Relaxed surfaces of Hf5Ge4 (Pnma)

Miller indices refer to the conventional cell with roughly a = 7.0 Å, b = 13.4 Å, c = 7.1 Å. A slab's termination, or an adsorbate's site, needn't be the most stable one. Unless it was free, the lattice is the bulk crystal's, which may come from another functional.

A (010) slab with H added as an adsorbate (Ge16HHf20), relaxed in r2SCAN with the first 18 atoms held:
37
Lattice="7.0262 0 0 0 7.1046 0 0 0 27.3174" pbc="T T F"
Ge 4.872 3.585 6.241
Ge 1.359 7.072 6.241
Hf 3.599 1.307 7.173
Hf 0.086 2.246 7.173
Hf 2.572 4.754 7.166
Hf 6.085 5.903 7.166
Ge 0.408 4.431 8.97
Ge 3.921 6.226 8.97
Hf 1.299 0.016 9.094
Ge 5.747 0.974 9.088
Ge 2.234 2.578 9.088
Hf 4.812 3.537 9.094
Hf 2.505 4.781 10.747
Hf 6.018 5.875 10.747
Hf 3.627 1.243 11.108
Hf 0.114 2.31 11.108
Ge 4.891 3.773 11.869
Ge 1.378 6.884 11.869
Ge 5.663 0.227 12.945
Ge 2.169 3.326 12.945
Hf 6.91 4.772 13.679
Hf 3.436 5.847 13.697
Hf 1.015 1.247 14.065
Hf 4.555 2.33 14.093
Ge 1.293 6.112 15.628
Hf 2.233 3.572 15.73
Hf 5.758 7.083 15.731
Ge 3.121 0.864 15.844
Ge 4.821 4.528 15.756
Ge 6.65 2.677 15.873
Hf 4.49 2.359 17.641
Hf 0.983 1.139 17.68
Hf 0.002 4.914 17.656
Hf 3.398 5.81 17.664
H 1.62 6.471 18.43
Ge 5.633 0.042 18.565
Ge 2.181 3.453 18.565

A (010) slab with N added as an adsorbate (Ge16Hf20N), relaxed in r2SCAN with the first 18 atoms held:
37
Lattice="7.0262 0 0 0 7.1046 0 0 0 27.3174" pbc="T T F"
Ge 4.872 3.585 6.241
Ge 1.359 7.072 6.241
Hf 3.599 1.307 7.173
Hf 0.086 2.246 7.173
Hf 2.572 4.754 7.166
Hf 6.085 5.903 7.166
Ge 0.408 4.431 8.97
Ge 3.921 6.226 8.97
Hf 1.299 0.016 9.094
Ge 5.747 0.974 9.088
Ge 2.234 2.578 9.088
Hf 4.812 3.537 9.094
Hf 2.505 4.781 10.747
Hf 6.018 5.875 10.747
Hf 3.627 1.243 11.108
Hf 0.114 2.31 11.108
Ge 4.891 3.773 11.869
Ge 1.378 6.884 11.869
Ge 5.668 0.238 12.939
Ge 2.19 3.316 12.944
Hf 6.92 4.768 13.631
Hf 3.453 5.85 13.679
Hf 1.03 1.249 14.068
Hf 4.584 2.339 14.101
Ge 1.287 6.073 15.564
Hf 5.79 7.081 15.748
Ge 3.129 0.832 15.795
Hf 2.264 3.577 15.752
Ge 4.849 4.541 15.771
Ge 6.696 2.705 15.903
Hf 4.509 2.316 17.607
Hf 1.007 1.068 17.774
Hf 3.34 5.823 17.763
Hf 0.247 5.075 17.87
Ge 5.544 0.085 18.6
Ge 2.298 3.328 18.624
N 1.616 6.444 18.58

A (010) slab with S added as an adsorbate (Ge16Hf20S), relaxed in r2SCAN with the first 18 atoms held:
37
Lattice="7.0262 0 0 0 7.1046 0 0 0 27.3174" pbc="T T F"
Ge 4.872 3.585 6.241
Ge 1.359 7.072 6.241
Hf 3.599 1.307 7.173
Hf 0.086 2.246 7.173
Hf 2.572 4.754 7.166
Hf 6.085 5.903 7.166
Ge 0.408 4.431 8.97
Ge 3.921 6.226 8.97
Hf 1.299 0.016 9.094
Ge 5.747 0.974 9.088
Ge 2.234 2.578 9.088
Hf 4.812 3.537 9.094
Hf 2.505 4.781 10.747
Hf 6.018 5.875 10.747
Hf 3.627 1.243 11.108
Hf 0.114 2.31 11.108
Ge 4.891 3.773 11.869
Ge 1.378 6.884 11.869
Ge 5.668 0.231 12.941
Ge 2.162 3.333 12.946
Hf 6.911 4.786 13.676
Hf 3.428 5.868 13.702
Hf 1.034 1.243 14.065
Hf 4.539 2.324 14.085
Ge 1.298 6.122 15.647
Hf 2.238 3.584 15.736
Ge 4.829 4.536 15.732
Hf 5.769 7.096 15.734
Ge 6.658 2.693 15.841
Ge 3.118 0.862 15.853
Hf 4.527 2.413 17.619
Hf 0.968 1.171 17.708
Hf 0.02 4.919 17.68
Hf 3.429 5.801 17.688
Ge 5.541 0.1 18.535
Ge 2.225 3.372 18.554
S 1.571 6.419 19.246

A (010) slab with OH added as an adsorbate (Ge16HHf20O), relaxed in r2SCAN with the first 18 atoms held:
38
Lattice="7.0262 0 0 0 7.1046 0 0 0 27.3174" pbc="T T F"
Ge 4.872 3.585 6.241
Ge 1.359 7.072 6.241
Hf 3.599 1.307 7.173
Hf 0.086 2.246 7.173
Hf 2.572 4.754 7.166
Hf 6.085 5.903 7.166
Ge 0.408 4.431 8.97
Ge 3.921 6.226 8.97
Hf 1.299 0.016 9.094
Ge 5.747 0.974 9.088
Ge 2.234 2.578 9.088
Hf 4.812 3.537 9.094
Hf 2.505 4.781 10.747
Hf 6.018 5.875 10.747
Hf 3.627 1.243 11.108
Hf 0.114 2.31 11.108
Ge 4.891 3.773 11.869
Ge 1.378 6.884 11.869
Ge 2.158 3.328 12.948
Ge 5.671 0.22 12.951
Hf 6.925 4.792 13.686
Hf 3.415 5.87 13.692
Hf 1.037 1.23 14.074
Hf 4.546 2.323 14.074
Hf 2.232 3.577 15.735
Ge 4.807 4.538 15.706
Ge 1.289 6.114 15.694
Hf 5.758 7.088 15.737
Ge 3.135 0.874 15.845
Ge 6.653 2.668 15.839
Hf 4.526 2.433 17.632
Hf 6.903 4.818 17.624
Hf 1.019 1.15 17.725
Hf 3.429 5.818 17.696
Ge 5.666 0.057 18.558
Ge 2.16 3.489 18.567
O 2.087 6.914 18.931
H 1.851 6.677 19.833

A (010) slab with O added as an adsorbate (Ge16Hf20O), relaxed in r2SCAN with the first 18 atoms held:
37
Lattice="7.0262 0 0 0 7.1046 0 0 0 27.3174" pbc="T T F"
Ge 4.872 3.585 6.241
Ge 1.359 7.072 6.241
Hf 3.599 1.307 7.173
Hf 0.086 2.246 7.173
Hf 2.572 4.754 7.166
Hf 6.085 5.903 7.166
Ge 0.408 4.431 8.97
Ge 3.921 6.226 8.97
Hf 1.299 0.016 9.094
Ge 5.747 0.974 9.088
Ge 2.234 2.578 9.088
Hf 4.812 3.537 9.094
Hf 2.505 4.781 10.747
Hf 6.018 5.875 10.747
Hf 3.627 1.243 11.108
Hf 0.114 2.31 11.108
Ge 4.891 3.773 11.869
Ge 1.378 6.884 11.869
Ge 5.67 0.234 12.941
Ge 2.187 3.325 12.946
Hf 6.907 4.758 13.649
Hf 3.458 5.847 13.684
Hf 1.026 1.257 14.06
Hf 4.569 2.33 14.104
Ge 1.296 6.091 15.554
Hf 5.781 7.081 15.744
Ge 3.12 0.841 15.827
Hf 2.249 3.574 15.751
Ge 4.84 4.534 15.779
Ge 6.679 2.687 15.894
Hf 4.507 2.354 17.631
Hf 0.147 5.008 17.735
Hf 3.333 5.786 17.73
Hf 0.974 1.05 17.75
Ge 5.529 0.056 18.585
Ge 2.224 3.323 18.607
O 1.609 6.437 18.592
